Relaxed structures: Fm-3m NaCl(110) on P-43m Cu3VSe4(110)

2 cells of NaCl(110) on 1 of Cu3VSe4(110), with [001] along [001]; the film is strained by −0.1% and −0.1% in the plane and +0.2% along its normal. The learned potential PET-MAD placed the film on the substrate, for up to three pairs of terminations. DFT then relaxed up to 6 Å on each side of the interface, with the rest of the substrate held and the rest of the film rigid, and the same atoms of each slab alone.

The interface (20 Cl, 18 Cu, 20 Na, 24 Se and 6 V atoms), relaxed in r2SCAN+rVV10:
88
Lattice="5.5464 0 0 0 7.8438 0 0 0 57.6" pbc="T T F"
Se 4.11 0.018 7.141
Cu 3.091 2.006 7.602
Cu 5.542 0.001 9.049
Se 1.463 5.954 8.999
Se 1.378 1.976 9.125
V 2.76 7.822 9.076
Cu 2.793 1.952 11.044
Cu 2.732 5.874 11.013
Se 4.127 7.818 10.984
Se 4.128 3.928 11.079
Se 1.415 2.002 12.995
Cu 0 3.922 12.995
V 2.773 3.922 12.995
Se 1.415 5.842 12.995
Se 4.131 3.922 14.915
Se 4.131 0 14.997
Cu 2.773 1.961 14.956
Cu 2.773 5.883 14.956
Cu 0 0 16.917
V 2.773 0 16.917
Se 1.415 1.92 16.917
Se 1.415 5.923 16.917
Se 4.131 0 18.837
Cu 2.773 1.961 18.878
Se 4.131 3.922 18.919
Cu 2.773 5.883 18.878
Se 1.415 2.002 20.839
Cu 0 3.922 20.839
V 2.773 3.922 20.839
Se 1.415 5.842 20.839
Se 4.131 0 22.841
Cu 2.773 1.961 22.8
Se 4.131 3.922 22.759
Cu 2.773 5.883 22.8
Cu 0 0 24.761
V 2.773 0 24.761
Se 1.415 1.92 24.761
Se 1.415 5.923 24.761
Se 4.133 0.003 26.677
Cu 2.761 1.959 26.719
Se 4.144 3.909 26.727
Cu 2.8 5.875 26.708
Cu 0.023 3.887 28.636
V 2.788 3.895 28.646
Se 1.49 2.013 28.72
Se 1.405 5.831 28.667
Se 4.137 3.857 30.57
Cu 2.322 5.33 30.738
Cl 1.606 1.978 32.799
Na 4.387 1.971 32.755
Na 4.547 5.842 32.812
Cl 1.721 5.995 32.757
Na 1.677 0.113 34.698
Na 1.68 3.891 34.659
Cl 4.448 3.939 34.726
Cl 4.449 7.836 34.684
Cl 1.671 5.908 36.65
Cl 1.684 1.988 36.719
Na 4.458 1.974 36.675
Na 4.443 5.899 36.677
Na 1.679 0.019 38.648
Cl 4.452 0.019 38.648
Na 1.679 3.941 38.648
Cl 4.452 3.941 38.648
Cl 1.679 1.98 40.615
Na 4.452 1.98 40.615
Cl 1.679 5.902 40.615
Na 4.452 5.902 40.615
Na 1.679 0.019 42.581
Cl 4.452 0.019 42.581
Na 1.679 3.941 42.581
Cl 4.452 3.941 42.581
Cl 1.679 1.98 44.548
Na 4.452 1.98 44.548
Cl 1.679 5.902 44.548
Na 4.452 5.902 44.548
Na 1.676 0.02 46.484
Cl 4.452 0.019 46.531
Na 1.676 3.942 46.484
Cl 4.452 3.94 46.531
Cl 1.681 1.981 48.457
Cl 1.681 5.903 48.457
Na 4.457 1.983 48.552
Na 4.457 5.905 48.552
Na 1.679 0.018 50.272
Na 1.679 3.939 50.272
Cl 4.455 0.02 50.473
Cl 4.455 3.942 50.473

The strained slab of Fm-3m NaCl(110) alone (20 Cl and 20 Na atoms), relaxed in r2SCAN+rVV10:
40
Lattice="5.5464 0 0 0 7.8438 0 0 0 32" pbc="T T F"
Cl 1.682 1.969 7.126
Cl 1.682 5.891 7.126
Na 4.452 1.97 7.324
Na 4.452 5.892 7.324
Na 1.683 0.01 9.046
Na 1.683 3.932 9.046
Cl 4.454 0.011 9.141
Cl 4.454 3.933 9.141
Cl 1.682 1.97 11.069
Na 4.456 1.972 11.111
Cl 1.682 5.892 11.069
Na 4.456 5.894 11.111
Na 1.683 0.01 13.05
Cl 4.456 0.01 13.05
Na 1.683 3.932 13.05
Cl 4.456 3.932 13.05
Cl 1.683 1.971 15.016
Na 4.456 1.971 15.016
Cl 1.683 5.893 15.016
Na 4.456 5.893 15.016
Na 1.683 0.01 16.983
Cl 4.456 0.01 16.983
Na 1.683 3.932 16.983
Cl 4.456 3.932 16.983
Cl 1.683 1.971 18.949
Na 4.456 1.971 18.949
Cl 1.683 5.893 18.949
Na 4.456 5.893 18.949
Na 1.681 0.011 20.885
Cl 4.457 0.01 20.932
Na 1.681 3.933 20.885
Cl 4.457 3.932 20.932
Cl 1.685 1.972 22.858
Cl 1.685 5.894 22.858
Na 4.461 1.974 22.953
Na 4.461 5.896 22.953
Na 1.684 0.009 24.673
Na 1.684 3.93 24.673
Cl 4.459 0.011 24.874
Cl 4.459 3.932 24.874
